Relaxed crystal structures

ScNi6Ge6 (P6/mmm), relaxed in r2SCAN:
{"group": "P6/mmm", "cell": {"a": 10.13, "c": 7.74}, "sites": [["Sc", "1a", 0, 0, 0], ["Sc", "3g", 0.5, 0, 0.5], ["Ni", "12n", 0.25, 0, 0.2535], ["Ni", "12o", 0.25, 0.5, 0.2467], ["Ge", "2c", "1/3", "2/3", 0], ["Ge", "2d", "1/3", "2/3", 0.5], ["Ge", "2e", 0, 0, 0.3424], ["Ge", "6i", 0.5, 0, 0.1592], ["Ge", "6l", 0.1655, 0.331, 0], ["Ge", "6m", 0.1684, 0.3368, 0.5]]}

Sc2Ni12P7 (P-6), relaxed in PBEsol:
{"group": "P-6", "cell": {"a": 8.882, "c": 3.554}, "sites": [["Sc", "1a", 0, 0, 0], ["Sc", "1d", "1/3", "2/3", 0.5], ["Ni", "3j", 0.1029, 0.3952, 0], ["Ni", "3j", 0.3902, 0.2114, 0], ["Ni", "3k", 0.0495, 0.7666, 0.5], ["Ni", "3k", 0.5411, 0.1135, 0.5], ["P", "1e", "2/3", "1/3", 0], ["P", "3j", 0.0783, 0.6259, 0], ["P", "3k", 0.2548, 0.0394, 0.5]]}

Sc3Ni8Au (R3m), relaxed in r2SCAN:
{"group": "R3m", "cell": {"a": 4.807, "c": 23.66}, "sites": [["Sc", "3a", 0, 0, 0], ["Sc", "3a", 0, 0, 0.1301], ["Sc", "3a", 0, 0, 0.5139], ["Ni", "3a", 0, 0, 0.319], ["Ni", "3a", 0, 0, 0.8185], ["Ni", "9b", 0.1666, 0.8334, 0.403], ["Ni", "9b", 0.1684, 0.8316, 0.9009], ["Au", "3a", 0, 0, 0.6338]]}

Sc2Co2Ni15 (R-3m), relaxed in r2SCAN:
{"group": "R-3m", "cell": {"a": 8.089, "c": 11.891}, "sites": [["Sc", "6c", 0, 0, 0.3389], ["Co", "6c", 0, 0, 0.0969], ["Ni", "9d", 0.5, 0, 0.5], ["Ni", "18f", 0.3023, 0, 0], ["Ni", "18h", 0.1657, 0.8343, 0.4886]]}

ScNi2In2 (P-3m1), relaxed in r2SCAN:
{"group": "P-3m1", "cell": {"a": 4.411, "c": 5.205}, "sites": [["Sc", "1a", 0, 0, 0], ["Ni", "2d", "1/3", "2/3", 0.142], ["In", "2d", "1/3", "2/3", 0.6469]]}

ScNi4Zn8 (I4/mmm), relaxed in r2SCAN:
{"group": "I4/mmm", "cell": {"a": 8.35, "c": 4.973}, "sites": [["Sc", "2a", 0, 0, 0], ["Ni", "8f", 0.25, 0.25, 0.25], ["Zn", "8i", 0.3381, 0, 0], ["Zn", "8j", 0.2801, 0.5, 0]]}

Sc2Co2Ni15 (P63/mmc), relaxed in r2SCAN:
{"group": "P6_3/mmc", "cell": {"a": 8.097, "c": 7.905}, "sites": [["Sc", "2b", 0, 0, 0.25], ["Sc", "2d", "1/3", "2/3", 0.75], ["Co", "4f", "1/3", "2/3", 0.1033], ["Ni", "6g", 0.5, 0, 0], ["Ni", "12j", 0.3273, 0.963, 0.25], ["Ni", "12k", 0.1651, 0.3302, 0.9791]]}
